Relaxed structures: Im-3m Na(110) on C2/c Ta2O5(111)

8 cells of Na(110) on 2 of Ta2O5(111), with [1-1-1] along [01-1]; the film is strained by +2.2% and −1.0% in the plane and −0.7% along its normal. The learned potential PET-MAD placed the film on the substrate, for up to three pairs of terminations. DFT then relaxed up to 6 Å on each side of the interface, with the rest of the substrate held and the rest of the film rigid, and the same atoms of each slab alone.

The interface (Na32O120Ta48), relaxed in r2SCAN+rVV10:
200
Lattice="-0.4338 7.3202 0 -13.6819 0 0 0 0 43.2" pbc="T T F"
O -13.713 6.255 6.955
O -6.872 6.255 6.955
O -10.842 6.934 7.097
O -4.002 6.934 7.097
O -13.768 2.358 7.385
O -6.927 2.358 7.385
O -11.777 4.12 7.57
O -4.936 4.12 7.57
O -8.781 4.379 7.729
O -1.94 4.379 7.729
Ta -13.649 4.457 7.763
Ta -6.809 4.457 7.763
Ta -13.536 0.578 7.909
Ta -6.695 0.578 7.909
O -10.043 2.031 8.402
O -3.202 2.031 8.402
Ta -10.136 0.095 8.738
Ta -3.295 0.095 8.738
Ta -10.256 3.82 8.747
Ta -3.415 3.82 8.747
O -8.171 0.101 8.85
O -1.33 0.101 8.85
O -12.143 0.635 9.129
O -5.302 0.635 9.129
O -13.533 4.944 9.479
O -6.692 4.944 9.479
O -10.941 5.662 9.657
O -4.1 5.662 9.657
O -11.726 3.201 10.3
O -4.885 3.201 10.3
O -9.167 3.847 10.443
O -2.326 3.847 10.443
O -10.117 0.957 10.915
O -3.276 0.957 10.915
O -7.172 1.545 11.139
O -0.331 1.545 11.139
Ta -12.265 5.087 11.149
Ta -5.424 5.087 11.149
Ta -12.075 1.492 11.176
Ta -5.234 1.492 11.176
O -12.678 6.838 11.501
O -5.837 6.838 11.501
O -8.707 6.304 11.727
O -1.866 6.304 11.727
Ta -8.591 0.754 12.14
Ta -1.75 0.754 12.14
O -13.721 4.292 12.113
O -6.88 4.292 12.113
Ta -8.779 4.379 12.158
Ta -1.938 4.379 12.158
O -10.829 4.939 12.459
O -3.988 4.939 12.459
O -11.792 2.042 12.876
O -4.951 2.042 12.876
O -9.221 2.63 13.006
O -2.38 2.63 13.006
O -10.003 0.176 13.635
O -3.162 0.176 13.635
O -7.433 0.764 13.765
O -0.592 0.764 13.765
O -8.829 5.187 14.182
O -1.988 5.187 14.182
Ta -10.859 5.728 14.446
Ta -4.018 5.728 14.446
Ta -10.626 2.04 14.476
Ta -3.785 2.04 14.476
O -12.768 5.825 14.459
O -5.927 5.825 14.459
O -10.96 3.805 14.899
O -4.119 3.805 14.899
O -13.829 3.226 15.042
O -6.988 3.226 15.042
O -12.021 1.205 15.482
O -5.18 1.205 15.482
Ta -7.089 1.302 15.496
Ta -0.248 1.302 15.496
Ta -7.321 4.99 15.466
Ta -0.48 4.99 15.466
O -9.119 1.843 15.76
O -2.278 1.843 15.76
O -10.515 6.266 16.177
O -3.674 6.266 16.177
O -7.944 6.854 16.306
O -1.104 6.854 16.306
O -8.726 4.4 16.936
O -1.885 4.4 16.936
O -12.997 4.988 17.065
O -6.156 4.988 17.065
O -7.118 2.092 17.482
O -0.277 2.092 17.482
Ta -9.148 2.632 17.747
Ta -2.307 2.632 17.747
O -11.057 2.729 17.76
O -4.216 2.729 17.76
Ta -9.349 6.265 17.776
Ta -2.508 6.265 17.776
O -9.249 0.709 18.2
O -2.409 0.709 18.2
O -12.118 0.13 18.343
O -5.277 0.13 18.343
Ta -12.452 1.894 18.767
Ta -5.611 1.894 18.767
O -10.744 5.43 18.783
O -3.903 5.43 18.783
Ta -12.653 5.527 18.796
Ta -5.812 5.527 18.796
O -7.842 6.068 19.061
O -1.001 6.068 19.061
O -8.804 3.171 19.478
O -1.963 3.171 19.478
O -13.075 3.759 19.607
O -6.234 3.759 19.607
O -7.016 1.304 20.236
O -0.175 1.304 20.236
O -11.286 1.893 20.366
O -4.445 1.893 20.366
O -12.682 6.316 20.783
O -5.841 6.316 20.783
Ta -7.887 6.851 21.039
O -2.95 6.941 21.028
Ta -1.052 6.865 21.038
O -9.783 6.974 21.04
Ta -7.626 3.161 21.09
Ta -0.774 3.185 21.081
O -7.954 4.933 21.514
O -1.124 4.947 21.525
O -10.844 4.395 21.619
O -3.994 4.343 21.653
Ta -4.35 6.11 22.027
Ta -11.211 6.152 22.017
O -2.146 2.298 22.08
O -9.035 2.397 22.135
Ta -4.041 2.399 22.078
Ta -10.969 2.485 22.072
O -12.974 2.975 22.375
O -6.149 2.951 22.47
O -7.08 0.031 22.808
O -0.225 0.1 22.78
O -4.526 0.634 22.919
O -11.315 0.71 22.921
O -5.682 5.445 23.597
O -12.547 5.569 23.555
O -9.889 6.162 23.551
O -3.085 6.28 23.598
O -3.999 3.096 23.965
O -10.972 3.289 24.081
Ta -12.733 0.124 24.357
Ta -5.913 3.629 24.438
Ta -6.332 7.277 24.373
Ta -12.985 3.834 24.488
O -1.211 3.886 24.654
O -12.989 1.894 24.92
O -6.074 1.732 24.969
O -7.64 3.826 25.247
Ta -9.781 6.787 25.228
Ta -9.514 3.317 25.31
Ta -2.926 6.997 25.263
O -9.136 1.435 25.437
Ta -2.908 3.642 25.51
O -7.775 6.75 25.534
O -0.923 6.943 25.504
O -2.485 1.578 25.576
O -11.659 7.122 25.613
O -4.849 6.988 25.697
O -4.899 3.939 26.041
O -12.665 4.346 26.174
O -9.787 5.109 26.156
O -2.744 5.392 26.377
Na -0.572 1.857 26.929
Na -7.381 1.532 26.96
Na -4.303 1.607 27.247
Na -7.702 5.166 27.272
Na -0.619 5.474 27.289
Na -11.002 1.244 27.446
Na -4.576 5.484 27.686
Na -11.197 4.596 27.837
Na -2.47 3.542 29.966
Na -9.135 2.302 30.208
Na -5.756 0.648 30.343
Na -2.615 7.297 30.312
Na -9.352 5.996 30.416
Na -12.77 2.818 30.451
Na -6.011 4.293 30.495
Na -12.875 6.566 30.457
Na -10.825 0.507 33.246
Na -0.618 1.423 33.246
Na -4.093 2.338 33.246
Na -7.567 3.253 33.246
Na -11.042 4.168 33.246
Na -0.835 5.083 33.246
Na -4.31 5.998 33.246
Na -7.784 6.913 33.246
Na -2.245 0.05 36.12
Na -5.72 0.965 36.12
Na -9.194 1.88 36.12
Na -12.669 2.795 36.12
Na -2.462 3.71 36.12
Na -5.936 4.625 36.12
Na -9.411 5.54 36.12
Na -12.886 6.455 36.12

The strained slab of Im-3m Na(110) alone (Na32), relaxed in r2SCAN+rVV10:
32
Lattice="-0.4338 7.3202 0 -13.6819 0 0 0 0 22.4" pbc="T T F"
Na -10.834 0.495 6.882
Na -0.623 1.424 6.864
Na -4.104 2.325 6.874
Na -7.581 3.247 6.879
Na -11.046 4.168 6.893
Na -0.845 5.085 6.872
Na -4.331 5.983 6.863
Na -7.798 6.907 6.875
Na -2.259 0.04 9.743
Na -2.465 3.701 9.749
Na -5.732 0.95 9.755
Na -9.208 1.885 9.754
Na -12.679 2.796 9.758
Na -5.949 4.619 9.757
Na -9.428 5.548 9.762
Na -12.908 6.453 9.75
Na -10.833 0.505 12.663
Na -0.626 1.42 12.663
Na -4.1 2.335 12.663
Na -7.575 3.25 12.663
Na -11.05 4.165 12.663
Na -0.843 5.08 12.663
Na -4.317 5.995 12.663
Na -7.792 6.91 12.663
Na -2.252 0.047 15.537
Na -5.727 0.962 15.537
Na -9.202 1.877 15.537
Na -12.677 2.792 15.537
Na -2.469 3.707 15.537
Na -5.944 4.622 15.537
Na -9.419 5.537 15.537
Na -12.893 6.452 15.537
